Relaxed point defects in ClK3Br2 (I4/mmm)

Each is one defect in a periodic cell, named by the atoms that it adds and removes. Nearby atoms may have rearranged, and its site needn't be the most stable one. Unless it was free, the lattice is the bulk crystal's, which may come from another functional.

One Br vacancy (Br17Cl9K27, charge -1), relaxed in r2SCAN:
53
Lattice="-6.9084 -6.9084 -9.7476 -6.9084 6.9084 -9.7476 6.9084 -6.9084 -9.7476" pbc="T T T"
K -9.107 -4.707 -22.665
K -4.713 -4.707 -22.673
K -2.334 -6.907 -19.52
Cl -9.261 -4.552 -19.45
Cl -4.561 -4.552 -19.457
Cl -0.003 -4.605 -19.496
K -6.908 -2.327 -19.515
K -2.298 -2.294 -19.504
Br -2.323 -11.492 -16.273
K 0.001 -9.227 -16.321
K -9.208 -4.607 -16.316
K -4.607 -4.609 -16.323
K 0 -4.59 -16.318
Br -2.323 -2.324 -16.273
K -9.224 -0.001 -16.321
K -4.591 0.001 -16.31
Br -2.297 -6.909 -16.247
Br 2.299 -6.907 -16.238
Br -6.907 -2.301 -16.245
K -0.001 0.001 -16.196
Br -6.909 2.301 -16.242
Br -0.001 -9.154 -13.021
Br -0.001 -4.66 -13.017
Br -4.597 -4.596 -13.017
Br 4.593 -4.594 -13.011
Br -9.163 0.001 -13.022
Br -4.658 0.001 -13.014
K -2.315 -6.908 -12.931
K 2.312 -6.907 -12.921
K -6.91 -2.311 -12.928
K -2.2 -2.199 -12.917
K 2.194 -2.198 -12.92
K -6.91 2.314 -12.924
K -0.005 0.003 -9.869
Cl -2.3 -6.908 -9.756
K -4.616 -4.612 -9.761
K -0.005 -4.578 -9.763
K 4.607 -4.61 -9.756
Cl -6.912 -2.301 -9.751
K -4.585 0.001 -9.763
K -4.613 4.613 -9.758
Cl 2.296 -6.907 -9.749
Cl -2.356 -2.353 -9.703
Cl 2.344 -2.351 -9.706
K -2.3 -2.3 -6.568
K 2.3 -2.299 -6.572
Br -4.584 -4.585 -6.532
Br -0.001 0.001 -6.5
Br -4.585 4.585 -6.528
Br -2.314 -2.311 -3.263
Br 2.311 -2.31 -3.266
K -0.002 0.002 -3.185
Cl -0.002 0.001 -0.004

One Br vacancy (Br17Cl9K27, atomic moments summing to 0.3 μB), relaxed in r2SCAN:
53
Lattice="-6.9084 -6.9084 -9.7476 -6.9084 6.9084 -9.7476 6.9084 -6.9084 -9.7476" pbc="T T T"
Br -4.607 -4.606 -25.992
K -4.643 -4.639 -22.672
K -2.309 -6.907 -19.503
Cl -4.603 -4.599 -19.493
K -6.91 -2.305 -19.501
K -2.306 -2.303 -19.501
K 0 -9.212 -16.325
K -4.605 -4.605 -16.324
K -0.001 -4.604 -16.324
K -9.212 0.001 -16.325
K -4.606 0.001 -16.321
K -0.001 0.002 -16.326
Br -2.3 -6.908 -16.243
Br 2.3 -6.908 -16.238
Br -6.909 -2.3 -16.241
Br -2.303 -2.301 -16.242
Br 2.301 -2.301 -16.243
Br -6.909 2.301 -16.239
Br -2.303 2.303 -16.242
Br -0.001 -9.203 -13.013
Br -4.601 -4.599 -13.011
Br -0.001 -4.611 -13.011
Br -9.206 0.001 -13.014
Br -4.613 0.001 -13.009
K -2.305 -6.907 -12.93
K 2.303 -6.907 -12.924
K -6.91 -2.304 -12.928
K -2.269 -2.268 -12.92
K 2.265 -2.267 -12.922
K -6.91 2.306 -12.926
K -2.269 2.27 -12.92
Cl -2.304 -6.908 -9.752
K -4.607 -4.605 -9.755
K -0.003 -4.601 -9.752
K 4.602 -4.603 -9.753
Cl -6.911 -2.303 -9.751
K -4.605 0.001 -9.751
K -0.004 0.002 -9.79
K -4.607 4.606 -9.755
Cl 2.301 -6.908 -9.748
Cl -2.31 -2.308 -9.742
Cl 2.305 -2.307 -9.744
Cl -6.91 2.305 -9.749
Cl -2.31 2.31 -9.742
K -2.304 -2.302 -6.572
K 2.302 -2.302 -6.575
K -2.304 2.304 -6.573
Br -0.001 0.001 -6.499
Br -2.31 -2.308 -3.261
Br 2.307 -2.308 -3.262
Br -2.311 2.311 -3.261
K -0.002 0.001 -3.188
Cl -0.002 0.001 -0.007
